Relaxed point defects in La2NiIrO6 (P21/c)

Each is one defect in a periodic cell, named by the atoms that it adds and removes. Nearby atoms may have rearranged, and its site needn't be the most stable one. Unless it was free, the lattice is the bulk crystal's, which may come from another functional.

One O vacancy (Ir8La16Ni8O47, net moment 8 μB), relaxed in r2SCAN+U:
79
Lattice="-5.5305 5.6874 7.8339 5.5305 5.6874 -7.8339 -11.1527 0 -0.0229" pbc="T T T"
La -2.696 5.357 -5.892
La 2.787 5.39 -5.891
O 0.438 5.807 -5.872
O -6.689 4.079 -4.376
O -7.164 6.855 -4.385
O -1.128 4.059 -4.307
O -1.677 6.852 -4.312
Ir -5.553 5.693 -4.093
Ir -0.01 5.694 -3.925
O -3.948 4.561 -3.648
O -4.477 7.344 -3.65
O 1.121 7.314 -3.573
O 1.666 4.542 -3.544
O -7.88 2.729 -1.975
O -2.285 2.756 -1.957
La -5.519 3.174 -1.974
La 0.088 3.158 -1.959
O -5.973 5.624 -1.986
O -0.515 5.581 -1.999
La -8.369 5.997 -1.973
La -2.891 6.002 -1.988
O -7.865 8.428 -2.001
O -2.292 8.43 -1.953
La -5.518 8.801 -1.97
La 0.087 8.815 -1.959
O -4.44 1.689 -0.402
O -9.459 4.49 -0.395
O -3.877 4.471 -0.373
O -10.019 7.366 -0.406
O -4.413 7.376 -0.378
O -3.879 10.186 -0.359
O -10.068 1.688 -0.289
O -9.493 10.26 -0.294
Ir -8.362 2.842 -0.028
Ir -2.765 2.84 -0.013
Ni -5.568 5.692 -0.022
Ni 0.012 5.695 -0.026
Ir -8.367 8.549 -0.022
Ir -2.767 8.547 -0.009
O -7.255 1.201 0.33
O -6.694 4.003 0.307
O -7.236 6.876 0.319
O -1.676 6.891 0.331
O -1.645 1.19 0.374
O -1.126 4.033 0.367
O -6.704 9.719 0.369
O -1.092 9.731 0.376
La -11.205 2.639 1.918
La -5.634 2.558 1.921
O -3.26 2.945 1.924
O -8.827 2.952 1.905
La -8.261 5.403 1.93
O -10.635 5.752 1.948
La -11.203 8.197 1.895
La -5.653 8.221 1.918
O -3.276 8.63 1.926
O -8.862 8.657 1.941
La -2.709 5.405 1.953
O -5.072 5.773 1.965
O -6.649 4.049 3.541
O -12.243 4.064 3.53
O -12.784 6.858 3.509
O -7.208 6.858 3.519
Ni -8.332 2.849 3.887
Ni -2.755 2.849 3.902
Ir -11.123 5.695 3.892
Ir -5.547 5.689 3.903
Ni -8.331 8.537 3.889
Ni -2.758 8.533 3.902
O -9.471 4.521 4.265
O -3.894 4.518 4.299
O -10.022 7.342 4.25
O -4.44 7.324 4.273
O -11.608 5.572 5.829
O -6.059 5.587 5.826
La -8.427 5.998 5.832
La -13.959 5.967 5.859
Ni -5.563 5.694 7.747
Ni -11.1 5.695 7.803

One interstitial O atom (Ir6La12Ni6O37, net moment 6 μB), relaxed in r2SCAN+U with the lattice free:
61
Lattice="5.5822 -5.6611 0.0401 0.1319 5.7049 7.9 -5.5647 -5.7279 7.8452" pbc="T T T"
Ni 0 0.017 0.024
O 2.301 -2.674 1.955
O 0.432 0.086 1.993
O 3.751 -4.597 3.565
O -1.073 -1.809 3.61
Ni 2.792 -2.793 3.946
Ir -0.156 -0.084 3.894
O 0.509 1.705 4.093
O 1.699 -6.86 4.304
O 1.084 -4.009 4.274
O 1.632 -1.079 4.335
La 0.2 -8.243 5.905
O -0.431 -5.783 5.867
La -2.816 -5.435 5.908
La 2.711 -5.345 5.882
O -2.308 -3.006 5.941
O 3.334 -2.866 5.935
La 0.07 -2.545 5.921
O -0.532 -0.128 5.868
La 2.932 0.187 6.04
La 0.163 3.198 6.054
O -3.865 -6.901 7.529
O 1.735 -6.895 7.54
O -4.415 -4.03 7.538
O 1.205 -3.995 7.491
O 1.735 -1.208 7.566
O 1.259 1.696 7.601
Ir -2.756 -8.539 7.859
Ni 0.057 -5.683 7.87
Ir -2.745 -2.861 7.903
Ir 2.876 -2.839 7.887
Ni 0.066 0 7.861
O -1.141 -7.313 8.224
O -1.632 -4.496 8.231
O -1.588 1.202 8.196
O -1.07 -1.692 8.254
O 4.542 -1.653 8.274
O 4.015 1.235 8.296
La -0.069 -8.764 9.718
O 0.617 -5.595 9.825
La 0.059 -3.163 9.795
O 2.425 -2.766 9.836
La -2.623 -0.291 9.826
La 0.081 2.529 9.833
La -2.708 -5.95 9.872
O -3.206 -2.777 9.861
La 2.944 -0.31 9.875
O 0.59 0.111 9.871
O -1.084 -7.261 11.391
O -1.413 -4.51 11.407
O -0.894 -1.631 11.444
O -1.543 1.108 11.442
Ir 0.142 -5.698 11.81
Ir 0.156 0.018 11.824
Ni -2.65 2.786 11.801
Ni -2.487 -2.736 11.868
O 1.283 -4.089 12.214
O -3.829 -1.162 12.21
O -3.802 -3.902 12.599
O -0.304 -5.798 13.817
O -1.987 -2.91 13.876
